Relaxed surfaces of Pt3PbP (P4/nmm)

Miller indices refer to the conventional cell with roughly a = 5.7 Å, c = 5.6 Å. A slab's termination, or an adsorbate's site, needn't be the most stable one. Unless it was free, the lattice is the bulk crystal's, which may come from another functional.

A (201) slab (8 P, 8 Pb and 24 Pt atoms), relaxed in RPBE:
40
Lattice="5.8405 0 0 0 12.582 0 0 0 23.6425" pbc="T T F"
P 4.38 11.712 7.306
Pb 4.38 6.235 7.445
Pt 1.46 6.101 7.712
Pb 1.46 0.979 7.987
Pt 0.087 3.697 8.047
Pt 2.833 3.697 8.047
Pt 4.38 1.216 8.208
Pt 3.014 10.051 8.157
Pt 5.747 10.051 8.157
P 1.46 8.268 8.422
P 4.38 3.927 9.726
Pt 1.46 11.269 10.163
Pt 0.058 8.483 10.411
Pt 2.863 8.483 10.411
Pb 1.46 5.34 10.542
Pt 4.38 6.037 10.551
Pb 4.38 11.816 10.578
Pt 2.994 2.23 10.758
Pt 5.766 2.23 10.758
P 1.46 0.56 11.427
P 4.38 8.824 12.215
Pt 0.074 7.154 12.885
Pt 2.846 7.154 12.885
Pt 1.46 3.347 13.091
Pb 4.38 4.044 13.101
Pb 1.46 10.151 13.065
Pt 2.978 0.901 13.231
Pt 5.783 0.901 13.231
Pt 4.38 10.697 13.48
P 1.46 5.457 13.916
P 4.38 1.116 15.22
Pt 1.46 8.168 15.434
Pt 0.094 11.915 15.485
Pt 2.827 11.915 15.485
Pt 3.007 5.687 15.595
Pt 5.753 5.687 15.595
Pb 4.38 8.405 15.656
Pt 4.38 3.283 15.931
Pb 1.46 3.149 16.197
P 1.46 10.254 16.336

A (201) slab with C added as an adsorbate (1 C, 16 P, 16 Pb and 48 Pt atoms), relaxed in RPBE with the first 40 atoms held:
81
Lattice="11.6809 0 0 0 12.582 0 0 0 23.6425" pbc="T T F"
P 4.38 11.712 6.056
P 10.221 11.712 6.056
Pb 4.38 6.235 6.195
Pb 10.221 6.235 6.195
Pt 1.46 6.101 6.462
Pt 7.301 6.101 6.462
Pb 1.46 0.979 6.737
Pb 7.301 0.979 6.737
Pt 0.087 3.697 6.797
Pt 2.833 3.697 6.797
Pt 5.927 3.697 6.797
Pt 8.674 3.697 6.797
Pt 3.014 10.051 6.907
Pt 5.747 10.051 6.907
Pt 8.854 10.051 6.907
Pt 11.587 10.051 6.907
Pt 4.38 1.216 6.958
Pt 10.221 1.216 6.958
P 1.46 8.268 7.172
P 7.301 8.268 7.172
P 4.38 3.927 8.476
P 10.221 3.927 8.476
Pt 1.46 11.269 8.913
Pt 7.301 11.269 8.913
Pt 0.058 8.483 9.161
Pt 2.863 8.483 9.161
Pt 5.898 8.483 9.161
Pt 8.703 8.483 9.161
Pb 1.46 5.34 9.292
Pb 7.301 5.34 9.292
Pt 4.38 6.037 9.301
Pt 10.221 6.037 9.301
Pb 4.38 11.816 9.328
Pb 10.221 11.816 9.328
Pt 2.994 2.23 9.508
Pt 5.766 2.23 9.508
Pt 8.835 2.23 9.508
Pt 11.607 2.23 9.508
P 1.46 0.56 10.177
P 7.301 0.56 10.177
P 10.225 8.746 10.976
P 4.381 8.861 10.958
Pt 0.169 7.171 11.599
Pt 8.608 7.16 11.611
Pt 2.949 7.149 11.692
Pt 5.852 7.133 11.67
Pt 1.454 3.447 11.756
Pt 7.314 3.39 11.761
Pb 4.393 4.07 11.845
Pb 1.483 10.102 11.779
Pb 7.268 10.111 11.768
Pb 10.229 3.786 11.945
Pt 8.821 0.841 11.984
Pt 2.961 0.94 11.999
Pt 5.802 0.904 11.994
Pt 11.626 0.86 11.99
Pt 4.376 10.821 12.068
Pt 10.209 10.644 12.202
P 7.318 5.473 12.679
P 1.421 5.509 12.768
P 10.202 0.828 14.013
P 4.391 1.118 13.977
Pt 6.888 8.24 14.122
Pt 3.189 5.58 14.225
Pt 1.863 8.167 14.152
Pt 8.537 11.749 14.193
Pt 0.205 11.767 14.193
Pt 2.893 11.902 14.228
Pt 5.84 11.876 14.233
Pt 11.47 6.201 14.32
Pb 1.5 2.475 14.536
Pt 5.901 5.536 14.473
Pt 8.724 6.098 14.477
Pb 7.273 2.663 14.624
Pb 10.207 8.923 14.556
Pt 4.404 3.239 14.753
Pt 10.217 2.983 14.95
C 10.176 4.914 14.952
P 1.648 10.185 15.129
P 7.094 10.211 15.207
Pb 4.386 7.779 15.561

A (201) slab (16 P, 16 Pb and 48 Pt atoms), relaxed in RPBE with the first 40 atoms held:
80
Lattice="11.6809 0 0 0 12.582 0 0 0 23.6425" pbc="T T F"
P 4.38 11.712 6.056
P 10.221 11.712 6.056
Pb 4.38 6.235 6.195
Pb 10.221 6.235 6.195
Pt 1.46 6.101 6.462
Pt 7.301 6.101 6.462
Pb 1.46 0.979 6.737
Pb 7.301 0.979 6.737
Pt 0.087 3.697 6.797
Pt 2.833 3.697 6.797
Pt 5.927 3.697 6.797
Pt 8.674 3.697 6.797
Pt 3.014 10.051 6.907
Pt 5.747 10.051 6.907
Pt 8.854 10.051 6.907
Pt 11.587 10.051 6.907
Pt 4.38 1.216 6.958
Pt 10.221 1.216 6.958
P 1.46 8.268 7.172
P 7.301 8.268 7.172
P 4.38 3.927 8.476
P 10.221 3.927 8.476
Pt 1.46 11.269 8.913
Pt 7.301 11.269 8.913
Pt 0.058 8.483 9.161
Pt 2.863 8.483 9.161
Pt 5.898 8.483 9.161
Pt 8.703 8.483 9.161
Pb 1.46 5.34 9.292
Pb 7.301 5.34 9.292
Pt 4.38 6.037 9.301
Pt 10.221 6.037 9.301
Pb 4.38 11.816 9.328
Pb 10.221 11.816 9.328
Pt 2.994 2.23 9.508
Pt 5.766 2.23 9.508
Pt 8.835 2.23 9.508
Pt 11.607 2.23 9.508
P 1.46 0.56 10.177
P 7.301 0.56 10.177
P 10.221 8.801 10.979
P 4.381 8.857 10.95
Pt 0.127 7.165 11.611
Pt 8.635 7.165 11.613
Pt 2.901 7.17 11.679
Pt 5.861 7.171 11.679
Pt 1.467 3.358 11.828
Pt 7.295 3.359 11.832
Pb 4.382 4.073 11.838
Pb 1.453 10.151 11.815
Pb 7.309 10.152 11.814
Pb 10.22 4.019 11.852
Pt 2.975 0.914 11.987
Pt 5.788 0.914 11.986
Pt 8.819 0.906 11.981
Pt 11.625 0.906 11.982
Pt 4.381 10.739 12.192
Pt 10.221 10.682 12.241
P 1.415 5.464 12.665
P 7.348 5.464 12.671
P 4.381 1.122 13.971
P 10.221 1.101 13.973
Pt 1.457 8.169 14.18
Pt 7.304 8.169 14.177
Pt 0.107 11.918 14.23
Pt 2.836 11.911 14.23
Pt 5.926 11.912 14.23
Pt 8.655 11.918 14.23
Pt 3.009 5.69 14.301
Pt 5.748 5.692 14.301
Pt 8.852 5.674 14.383
Pt 11.599 5.671 14.383
Pb 10.222 8.396 14.425
Pb 4.38 8.395 14.473
Pt 4.382 3.297 14.672
Pt 10.221 3.267 14.688
Pb 1.462 3.123 14.929
Pb 7.301 3.128 14.935
P 1.465 10.253 15.085
P 7.296 10.252 15.084

A (201) slab with O added as an adsorbate (1 O, 16 P, 16 Pb and 48 Pt atoms), relaxed in RPBE with the first 40 atoms held:
81
Lattice="11.6809 0 0 0 12.582 0 0 0 23.6425" pbc="T T F"
P 4.38 11.712 6.056
P 10.221 11.712 6.056
Pb 4.38 6.235 6.195
Pb 10.221 6.235 6.195
Pt 1.46 6.101 6.462
Pt 7.301 6.101 6.462
Pb 1.46 0.979 6.737
Pb 7.301 0.979 6.737
Pt 0.087 3.697 6.797
Pt 2.833 3.697 6.797
Pt 5.927 3.697 6.797
Pt 8.674 3.697 6.797
Pt 3.014 10.051 6.907
Pt 5.747 10.051 6.907
Pt 8.854 10.051 6.907
Pt 11.587 10.051 6.907
Pt 4.38 1.216 6.958
Pt 10.221 1.216 6.958
P 1.46 8.268 7.172
P 7.301 8.268 7.172
P 4.38 3.927 8.476
P 10.221 3.927 8.476
Pt 1.46 11.269 8.913
Pt 7.301 11.269 8.913
Pt 0.058 8.483 9.161
Pt 2.863 8.483 9.161
Pt 5.898 8.483 9.161
Pt 8.703 8.483 9.161
Pb 1.46 5.34 9.292
Pb 7.301 5.34 9.292
Pt 4.38 6.037 9.301
Pt 10.221 6.037 9.301
Pb 4.38 11.816 9.328
Pb 10.221 11.816 9.328
Pt 2.994 2.23 9.508
Pt 5.766 2.23 9.508
Pt 8.835 2.23 9.508
Pt 11.607 2.23 9.508
P 1.46 0.56 10.177
P 7.301 0.56 10.177
P 4.389 8.848 10.964
P 10.231 8.797 10.99
Pt 2.905 7.144 11.639
Pt 0.143 7.17 11.609
Pt 8.648 7.162 11.613
Pt 5.888 7.159 11.664
Pt 1.448 3.336 11.834
Pt 7.306 3.342 11.849
Pb 10.223 4.074 11.829
Pb 7.325 10.143 11.809
Pb 1.472 10.152 11.787
Pb 4.386 4.023 11.852
Pt 11.659 0.842 12.005
Pt 2.964 0.905 12.001
Pt 5.771 0.893 11.974
Pt 8.822 0.893 11.967
Pt 4.408 10.766 12.15
Pt 10.265 10.652 12.285
P 1.458 5.458 12.648
P 7.321 5.459 12.661
P 10.153 1.184 13.939
P 4.341 1.02 13.984
Pt 1.539 8.055 14.181
Pt 7.335 8.163 14.165
Pt 2.67 11.878 14.211
Pt 5.951 11.892 14.213
Pt 8.67 11.906 14.236
Pt 3.02 5.588 14.326
Pt 5.768 5.607 14.349
Pt 8.864 5.704 14.346
Pt 11.619 5.659 14.362
Pt 11.589 12.079 14.373
Pb 4.453 8.244 14.459
Pb 10.285 8.379 14.462
Pt 4.403 3.195 14.677
Pt 10.198 3.319 14.667
Pb 1.454 3.052 14.892
Pb 7.302 3.146 14.997
P 1.57 10.095 15.067
P 7.314 10.239 15.084
O 0.27 10.505 15.873

A (201) slab with O added as an adsorbate (1 O, 16 P, 16 Pb and 48 Pt atoms), relaxed in RPBE with the first 40 atoms held:
81
Lattice="11.6809 0 0 0 12.582 0 0 0 23.6425" pbc="T T F"
P 4.38 11.712 6.056
P 10.221 11.712 6.056
Pb 4.38 6.235 6.195
Pb 10.221 6.235 6.195
Pt 1.46 6.101 6.462
Pt 7.301 6.101 6.462
Pb 1.46 0.979 6.737
Pb 7.301 0.979 6.737
Pt 0.087 3.697 6.797
Pt 2.833 3.697 6.797
Pt 5.927 3.697 6.797
Pt 8.674 3.697 6.797
Pt 3.014 10.051 6.907
Pt 5.747 10.051 6.907
Pt 8.854 10.051 6.907
Pt 11.587 10.051 6.907
Pt 4.38 1.216 6.958
Pt 10.221 1.216 6.958
P 1.46 8.268 7.172
P 7.301 8.268 7.172
P 4.38 3.927 8.476
P 10.221 3.927 8.476
Pt 1.46 11.269 8.913
Pt 7.301 11.269 8.913
Pt 0.058 8.483 9.161
Pt 2.863 8.483 9.161
Pt 5.898 8.483 9.161
Pt 8.703 8.483 9.161
Pb 1.46 5.34 9.292
Pb 7.301 5.34 9.292
Pt 4.38 6.037 9.301
Pt 10.221 6.037 9.301
Pb 4.38 11.816 9.328
Pb 10.221 11.816 9.328
Pt 2.994 2.23 9.508
Pt 5.766 2.23 9.508
Pt 8.835 2.23 9.508
Pt 11.607 2.23 9.508
P 1.46 0.56 10.177
P 7.301 0.56 10.177
P 4.384 8.841 10.972
P 10.219 8.833 10.969
Pt 1.457 3.366 11.717
Pt 0.078 7.185 11.652
Pt 2.868 7.178 11.661
Pt 5.905 7.176 11.668
Pt 8.676 7.179 11.657
Pt 7.301 3.38 11.781
Pb 7.301 10.126 11.801
Pb 1.464 10.208 11.805
Pb 4.368 4.002 11.864
Pb 10.233 4.005 11.868
Pt 3.005 0.902 11.97
Pt 5.789 0.914 11.994
Pt 8.81 0.909 11.994
Pt 11.592 0.899 11.967
Pt 4.412 10.821 12.058
Pt 10.204 10.772 12.127
P 1.457 5.447 12.584
P 7.307 5.476 12.691
P 4.273 1.011 14.007
P 10.316 1.016 14.003
Pt 1.513 8.278 14.085
Pt 7.263 8.097 14.164
Pt 2.834 11.71 14.186
Pt 0.117 11.756 14.208
Pt 5.918 11.882 14.209
Pt 8.667 11.888 14.22
Pt 2.984 5.626 14.31
Pt 11.619 5.648 14.313
Pt 5.734 5.498 14.361
Pt 8.865 5.52 14.369
Pb 10.214 8.219 14.509
Pt 4.196 3.176 14.7
Pt 10.397 3.188 14.694
Pb 7.305 2.905 14.784
Pb 4.393 8.098 14.805
P 7.287 10.203 15.005
P 1.464 10.21 15.343
Pb 1.454 3.549 15.657
O 1.469 10.037 16.842

A (201) slab (16 P, 16 Pb and 48 Pt atoms), relaxed in RPBE with the first 40 atoms held:
80
Lattice="11.6809 0 0 0 12.582 0 0 0 23.6425" pbc="T T F"
P 4.38 11.712 6.056
P 10.221 11.712 6.056
Pb 4.38 6.235 6.195
Pb 10.221 6.235 6.195
Pt 1.46 6.101 6.462
Pt 7.301 6.101 6.462
Pb 1.46 0.979 6.737
Pb 7.301 0.979 6.737
Pt 0.087 3.697 6.797
Pt 2.833 3.697 6.797
Pt 5.927 3.697 6.797
Pt 8.674 3.697 6.797
Pt 3.014 10.051 6.907
Pt 5.747 10.051 6.907
Pt 8.854 10.051 6.907
Pt 11.587 10.051 6.907
Pt 4.38 1.216 6.958
Pt 10.221 1.216 6.958
P 1.46 8.268 7.172
P 7.301 8.268 7.172
P 4.38 3.927 8.476
P 10.221 3.927 8.476
Pt 1.46 11.269 8.913
Pt 7.301 11.269 8.913
Pt 0.058 8.483 9.161
Pt 2.863 8.483 9.161
Pt 5.898 8.483 9.161
Pt 8.703 8.483 9.161
Pb 1.46 5.34 9.292
Pb 7.301 5.34 9.292
Pt 4.38 6.037 9.301
Pt 10.221 6.037 9.301
Pb 4.38 11.816 9.328
Pb 10.221 11.816 9.328
Pt 2.994 2.23 9.508
Pt 5.766 2.23 9.508
Pt 8.835 2.23 9.508
Pt 11.607 2.23 9.508
P 1.46 0.56 10.177
P 7.301 0.56 10.177
P 4.383 8.846 10.96
P 10.217 8.829 10.968
Pt 0.082 7.169 11.638
Pt 8.669 7.17 11.633
Pt 1.462 3.4 11.698
Pt 2.872 7.168 11.66
Pt 5.895 7.17 11.659
Pt 7.301 3.371 11.81
Pb 1.459 10.169 11.801
Pb 7.299 10.155 11.803
Pb 4.373 4.028 11.863
Pb 10.23 4.014 11.87
Pt 2.973 0.917 11.986
Pt 5.78 0.923 11.99
Pt 8.819 0.918 11.99
Pt 11.628 0.913 11.986
Pt 10.222 10.717 12.206
Pt 4.378 10.753 12.167
P 1.444 5.452 12.627
P 7.324 5.473 12.679
P 4.344 1.115 13.982
P 10.254 1.111 13.983
Pt 1.459 8.184 14.118
Pt 7.301 8.153 14.164
Pt 0.097 11.891 14.223
Pt 2.827 11.885 14.216
Pt 5.927 11.919 14.222
Pt 8.668 11.92 14.229
Pt 5.729 5.628 14.323
Pt 2.986 5.664 14.323
Pt 11.608 5.674 14.342
Pt 8.866 5.636 14.365
Pb 10.217 8.378 14.44
Pb 4.382 8.338 14.466
Pt 4.281 3.26 14.72
Pt 10.317 3.258 14.719
Pb 7.302 3.061 14.856
P 7.294 10.247 15.047
P 1.464 10.238 15.095
Pb 1.458 3.538 15.58

A (111) slab (12 P, 12 Pb and 36 Pt atoms), relaxed in RPBE with the first 22 atoms held:
60
Lattice="8.0722 0 0 0.3794 14.1937 0 0 0 24.3737" pbc="T T F"
P 6.56 0.901 10.528
P 2.713 7.997 10.528
Pt 8.076 4.804 11.043
Pt 4.229 11.901 11.043
Pt 2.492 3.323 11.466
Pt 4.605 6.871 11.466
Pt 6.718 10.419 11.466
Pt 0.759 13.968 11.466
Pt 4.981 1.841 11.89
Pt 1.134 8.938 11.89
P 6.497 5.744 12.404
P 2.651 12.841 12.404
Pt 2.492 0.919 13.125
Pb 7.585 2.693 13.125
Pt 4.605 4.468 13.125
Pb 1.625 6.242 13.125
Pt 6.718 8.016 13.125
Pb 3.738 9.79 13.125
Pt 0.759 11.565 13.125
Pb 5.851 13.339 13.125
P 2.713 3.191 13.846
P 6.939 10.288 13.846
P 1.622 12.136 7.036
Pb 7.62 8.758 7.498
Pt 7.492 11.505 7.701
Pt 3.209 10.758 7.963
Pt 2.245 8.247 8.352
Pt 0.186 6.227 8.57
Pt 0.911 13.666 8.596
P 1.045 4.129 8.789
P 5.373 11.185 8.752
Pt 3.112 3.131 8.852
Pb 5.473 5.372 9.032
Pt 5.655 2.593 9.281
Pb 3.135 0.335 9.507
Pt 0.422 2.123 9.802
Pt 4.721 9.233 9.875
Pt 2.579 5.736 9.988
Pb 1.284 11.074 10.031
Pt 6.632 12.87 9.951
Pt 7.083 7.951 10.231
Pt 4.297 7.07 14.564
Pt 0.443 14.142 14.599
Pt 4.611 2.041 14.674
Pt 6.817 5.559 14.726
Pt 0.744 9.176 14.717
Pt 2.924 12.684 14.751
Pt 1.277 4.053 15.377
Pt 5.52 11.121 15.428
P 6.526 0.947 15.886
P 2.672 7.99 15.87
Pt 6.86 3.174 15.993
Pt 0.86 6.661 15.983
Pt 2.871 10.245 16.048
Pt 5.011 13.889 16.084
Pb 4.325 4.672 16.248
Pb 1.997 1.295 16.315
Pb 6.392 8.187 16.279
Pb 8.293 11.805 16.321
P 3.99 12.03 17.058

A (111) slab (12 P, 12 Pb and 36 Pt atoms), relaxed in RPBE with the first 31 atoms held:
60
Lattice="8.0722 0 0 0.3794 14.1937 0 0 0 24.3737" pbc="T T F"
P 3.99 12.03 6.065
Pb 1.997 1.295 6.808
Pb 6.392 8.187 6.845
Pb 8.293 11.805 6.803
Pb 4.325 4.672 6.876
Pt 5.011 13.889 7.04
Pt 6.86 3.174 7.131
Pt 0.86 6.661 7.141
Pt 2.871 10.245 7.075
P 6.526 0.947 7.238
P 2.672 7.99 7.254
Pt 1.277 4.053 7.747
Pt 5.52 11.121 7.696
Pt 4.611 2.041 8.45
Pt 6.817 5.559 8.397
Pt 0.744 9.176 8.407
Pt 2.924 12.684 8.373
Pt 0.443 14.142 8.525
Pt 4.297 7.07 8.56
P 2.713 3.191 9.278
P 6.939 10.288 9.278
Pt 2.492 0.919 9.999
Pb 7.585 2.693 9.999
Pt 4.605 4.468 9.999
Pb 1.625 6.242 9.999
Pt 6.718 8.016 9.999
Pb 3.738 9.79 9.999
Pt 0.759 11.565 9.999
Pb 5.851 13.339 9.999
P 6.497 5.744 10.719
P 2.651 12.841 10.719
Pt 1.075 8.779 11.319
Pt 4.874 1.89 11.372
Pt 2.396 3.367 11.492
Pt 4.655 6.927 11.542
Pt 0.689 14.051 11.479
Pt 6.599 10.481 11.558
Pt 7.919 4.673 12.183
Pt 4.156 12.049 12.22
P 2.743 7.991 12.629
P 6.594 0.979 12.66
Pt 2.663 5.716 13.033
Pt 7.064 7.955 12.965
Pb 1.223 11.051 13.029
Pt 6.635 12.93 13.133
Pt 4.71 9.264 13.202
Pt 0.547 2.092 13.322
Pb 3.164 0.338 13.694
Pt 5.877 2.92 13.695
Pt 3.266 3.129 14.063
Pb 5.474 5.667 14.149
P 1.189 4.129 14.273
P 5.401 11.19 14.335
Pt 0.909 13.67 14.426
Pt 0.35 6.244 14.511
Pt 2.302 8.285 14.806
Pt 3.207 10.817 15.08
Pt 7.494 11.548 15.377
Pb 7.7 8.78 15.658
P 1.618 12.17 16.038

A (111) slab with C added as an adsorbate (1 C, 12 P, 12 Pb and 36 Pt atoms), relaxed in RPBE with the first 29 atoms held:
61
Lattice="8.0722 0 0 0.3794 14.1937 0 0 0 24.3737" pbc="T T F"
P 1.622 12.136 5.786
Pb 7.62 8.758 6.248
Pt 7.492 11.505 6.451
Pt 3.209 10.758 6.713
Pt 2.245 8.247 7.102
Pt 0.186 6.227 7.32
Pt 0.911 13.666 7.346
P 1.045 4.129 7.539
P 5.373 11.185 7.502
Pt 3.112 3.131 7.602
Pb 5.473 5.372 7.782
Pt 5.655 2.593 8.031
Pb 3.135 0.335 8.257
Pt 0.422 2.123 8.552
Pt 4.721 9.233 8.625
Pt 2.579 5.736 8.738
Pt 6.632 12.87 8.701
Pb 1.284 11.074 8.781
Pt 7.083 7.951 8.981
P 6.56 0.901 9.278
P 2.713 7.997 9.278
Pt 8.076 4.804 9.793
Pt 4.229 11.901 9.793
Pt 2.492 3.323 10.216
Pt 4.605 6.871 10.216
Pt 6.718 10.419 10.216
Pt 0.759 13.968 10.216
Pt 4.981 1.841 10.64
Pt 1.134 8.938 10.64
P 6.483 5.76 11.072
P 2.644 12.84 11.15
Pb 7.655 2.611 11.748
Pt 4.595 4.521 11.835
Pb 1.73 6.245 11.803
Pt 2.58 0.854 11.92
Pt 6.712 7.982 11.918
Pb 3.722 9.742 11.896
Pb 5.882 13.382 11.858
Pt 0.763 11.584 11.969
P 2.757 3.156 12.481
P 6.923 10.289 12.522
Pt 0.112 0.005 13.363
Pt 4.654 2.103 13.438
Pt 6.679 5.616 13.408
Pt 4.231 7.081 13.425
Pt 0.713 9.143 13.489
Pt 2.948 12.656 13.498
Pt 5.488 11.125 14.119
Pt 1.515 3.917 14.258
P 6.548 0.982 14.636
Pt 6.802 3.26 14.726
P 2.566 8.014 14.689
Pt 0.699 6.681 14.763
Pt 2.827 10.274 14.847
Pt 5.044 13.892 14.801
C 7.926 4.893 14.901
Pb 8.284 11.829 15.041
Pb 2.089 1.179 15.127
Pb 4.177 4.712 15.116
Pb 6.207 8.411 15.07
P 4.032 12.032 15.81

A (111) slab with O added as an adsorbate (1 O, 12 P, 12 Pb and 36 Pt atoms), relaxed in RPBE with the first 29 atoms held:
61
Lattice="8.0722 0 0 0.3794 14.1937 0 0 0 24.3737" pbc="T T F"
P 1.622 12.136 5.786
Pb 7.62 8.758 6.248
Pt 7.492 11.505 6.451
Pt 3.209 10.758 6.713
Pt 2.245 8.247 7.102
Pt 0.186 6.227 7.32
Pt 0.911 13.666 7.346
P 1.045 4.129 7.539
P 5.373 11.185 7.502
Pt 3.112 3.131 7.602
Pb 5.473 5.372 7.782
Pt 5.655 2.593 8.031
Pb 3.135 0.335 8.257
Pt 0.422 2.123 8.552
Pt 4.721 9.233 8.625
Pt 2.579 5.736 8.738
Pt 6.632 12.87 8.701
Pb 1.284 11.074 8.781
Pt 7.083 7.951 8.981
P 6.56 0.901 9.278
P 2.713 7.997 9.278
Pt 8.076 4.804 9.793
Pt 4.229 11.901 9.793
Pt 2.492 3.323 10.216
Pt 4.605 6.871 10.216
Pt 6.718 10.419 10.216
Pt 0.759 13.968 10.216
Pt 4.981 1.841 10.64
Pt 1.134 8.938 10.64
P 2.644 12.847 11.125
P 6.489 5.722 11.162
Pt 2.444 0.919 11.815
Pb 7.617 2.618 11.76
Pt 4.569 4.507 11.833
Pb 1.728 6.259 11.798
Pt 6.794 7.954 11.92
Pb 3.772 9.74 11.873
Pt 0.713 11.613 11.907
Pb 5.861 13.345 11.882
P 2.681 3.203 12.522
P 6.932 10.274 12.525
Pt 4.335 7.111 13.34
Pt 4.555 1.999 13.387
Pt 2.843 12.723 13.42
Pt 8.428 14.127 13.406
Pt 6.847 5.519 13.478
Pt 0.794 9.215 13.454
Pt 1.207 4.053 14.044
Pt 5.583 11.06 14.197
Pt 6.812 3.081 14.645
Pt 0.927 6.7 14.634
P 2.704 8.115 14.598
P 6.366 0.862 14.671
Pt 2.899 10.418 14.839
Pt 4.813 13.792 14.87
Pb 1.93 1.319 15.042
Pb 4.352 4.655 14.96
Pb 6.452 8.16 15.054
Pb 8.31 11.787 15.111
P 4.265 11.87 16.021
O 4.301 11.832 17.527

A (111) slab with O added as an adsorbate (1 O, 12 P, 12 Pb and 36 Pt atoms), relaxed in RPBE with the first 31 atoms held:
61
Lattice="8.0722 0 0 0.3794 14.1937 0 0 0 24.3737" pbc="T T F"
P 3.99 12.03 6.065
Pb 1.997 1.295 6.808
Pb 6.392 8.187 6.845
Pb 8.293 11.805 6.803
Pb 4.325 4.672 6.876
Pt 5.011 13.889 7.04
Pt 6.86 3.174 7.131
Pt 0.86 6.661 7.141
Pt 2.871 10.245 7.075
P 6.526 0.947 7.238
P 2.672 7.99 7.254
Pt 1.277 4.053 7.747
Pt 5.52 11.121 7.696
Pt 4.611 2.041 8.45
Pt 6.817 5.559 8.397
Pt 0.744 9.176 8.407
Pt 2.924 12.684 8.373
Pt 0.443 14.142 8.525
Pt 4.297 7.07 8.56
P 2.713 3.191 9.278
P 6.939 10.288 9.278
Pt 2.492 0.919 9.999
Pb 7.585 2.693 9.999
Pt 4.605 4.468 9.999
Pb 1.625 6.242 9.999
Pt 6.718 8.016 9.999
Pb 3.738 9.79 9.999
Pt 0.759 11.565 9.999
Pb 5.851 13.339 9.999
P 6.497 5.744 10.719
P 2.651 12.841 10.719
Pt 2.397 3.383 11.51
Pt 4.491 6.898 11.465
Pt 0.908 8.684 11.52
Pt 6.676 10.5 11.536
Pt 0.648 14.047 11.464
Pt 4.891 1.952 11.608
Pt 8.027 4.702 11.984
Pt 4.207 11.959 12.113
P 2.678 7.795 12.567
P 6.687 0.986 12.818
Pt 6.902 7.13 12.922
Pb 1.422 11.018 12.949
Pt 6.703 12.817 13.149
Pt 2.51 5.623 13.215
Pt 5.078 9.176 13.2
Pt 0.779 1.95 13.353
Pt 6.28 3.197 13.644
Pb 3.394 0.18 13.758
Pt 3.474 3.083 13.969
P 5.871 10.993 14.399
Pt 1.057 13.49 14.374
Pt 0.178 5.113 14.607
Pb 5.049 5.666 14.632
Pt 3.012 8.118 14.747
Pt 3.575 10.773 14.931
P 1.467 3.314 15.104
Pb 8.271 8.053 15.203
Pt 7.984 10.896 15.406
P 1.929 12.027 15.898
O 1.52 2.863 16.541

A (111) slab with O added as an adsorbate (1 O, 12 P, 12 Pb and 36 Pt atoms), relaxed in RPBE with the first 31 atoms held:
61
Lattice="8.0722 0 0 0.3794 14.1937 0 0 0 24.3737" pbc="T T F"
P 3.99 12.03 6.065
Pb 1.997 1.295 6.808
Pb 6.392 8.187 6.845
Pb 8.293 11.805 6.803
Pb 4.325 4.672 6.876
Pt 5.011 13.889 7.04
Pt 6.86 3.174 7.131
Pt 0.86 6.661 7.141
Pt 2.871 10.245 7.075
P 6.526 0.947 7.238
P 2.672 7.99 7.254
Pt 1.277 4.053 7.747
Pt 5.52 11.121 7.696
Pt 4.611 2.041 8.45
Pt 6.817 5.559 8.397
Pt 0.744 9.176 8.407
Pt 2.924 12.684 8.373
Pt 0.443 14.142 8.525
Pt 4.297 7.07 8.56
P 2.713 3.191 9.278
P 6.939 10.288 9.278
Pt 2.492 0.919 9.999
Pb 7.585 2.693 9.999
Pt 4.605 4.468 9.999
Pb 1.625 6.242 9.999
Pt 6.718 8.016 9.999
Pb 3.738 9.79 9.999
Pt 0.759 11.565 9.999
Pb 5.851 13.339 9.999
P 6.497 5.744 10.719
P 2.651 12.841 10.719
Pt 1.179 8.883 11.285
Pt 0.654 14.09 11.373
Pt 2.478 3.31 11.527
Pt 6.576 10.4 11.551
Pt 4.634 6.82 11.669
Pt 8.033 4.669 11.988
Pt 4.216 12.003 12.094
Pt 4.651 1.853 12.34
P 2.704 7.845 12.635
P 6.664 0.884 12.701
Pt 2.481 5.561 13.14
Pb 1.564 11.16 13.098
Pt 2.643 0.135 13.187
Pt 0.433 2.135 13.17
Pt 6.216 8.33 13.396
Pb 5.149 4.449 13.633
Pt 5.624 13.707 13.859
Pt 5.665 10.943 14.044
Pt 8.422 13.63 14.158
Pt 2.815 2.898 14.251
P 0.837 4.248 14.279
Pt 3.726 9.132 14.301
Pt 7.326 6.03 14.396
Pt 1.304 7.673 14.516
Pt 8.014 10.017 15.222
P 7.028 12.238 15.364
Pb 1.956 0.638 15.788
P 2.028 9.325 15.906
Pb 6.196 7.965 16.174
O 2.506 9.259 17.332

A (111) slab (12 P, 12 Pb and 36 Pt atoms), relaxed in RPBE with the first 29 atoms held:
60
Lattice="8.0722 0 0 0.3794 14.1937 0 0 0 24.3737" pbc="T T F"
P 1.622 12.136 5.786
Pb 7.62 8.758 6.248
Pt 7.492 11.505 6.451
Pt 3.209 10.758 6.713
Pt 2.245 8.247 7.102
Pt 0.186 6.227 7.32
Pt 0.911 13.666 7.346
P 1.045 4.129 7.539
P 5.373 11.185 7.502
Pt 3.112 3.131 7.602
Pb 5.473 5.372 7.782
Pt 5.655 2.593 8.031
Pb 3.135 0.335 8.257
Pt 0.422 2.123 8.552
Pt 4.721 9.233 8.625
Pt 2.579 5.736 8.738
Pt 6.632 12.87 8.701
Pb 1.284 11.074 8.781
Pt 7.083 7.951 8.981
P 6.56 0.901 9.278
P 2.713 7.997 9.278
Pt 8.076 4.804 9.793
Pt 4.229 11.901 9.793
Pt 2.492 3.323 10.216
Pt 4.605 6.871 10.216
Pt 6.718 10.419 10.216
Pt 0.759 13.968 10.216
Pt 4.981 1.841 10.64
Pt 1.134 8.938 10.64
P 6.485 5.72 11.147
P 2.648 12.844 11.152
Pb 7.62 2.627 11.761
Pt 4.566 4.507 11.801
Pb 1.711 6.253 11.797
Pt 2.485 0.896 11.863
Pt 6.75 7.969 11.888
Pb 3.745 9.735 11.883
Pb 5.869 13.374 11.874
Pt 0.747 11.597 11.957
P 2.686 3.2 12.508
P 6.91 10.287 12.518
Pt 4.316 7.077 13.337
Pt 4.569 2.078 13.402
Pt 0.451 14.15 13.388
Pt 6.808 5.546 13.459
Pt 0.705 9.187 13.463
Pt 2.916 12.687 13.504
Pt 1.242 4.055 14.043
Pt 5.497 11.117 14.12
P 6.515 0.948 14.641
P 2.668 7.99 14.618
Pt 6.836 3.165 14.682
Pt 0.852 6.669 14.665
Pt 2.846 10.243 14.789
Pt 4.999 13.908 14.811
Pb 4.317 4.661 14.975
Pb 6.396 8.193 15.03
Pb 2.003 1.34 15.056
Pb 8.264 11.789 15.069
P 3.998 12.028 15.771
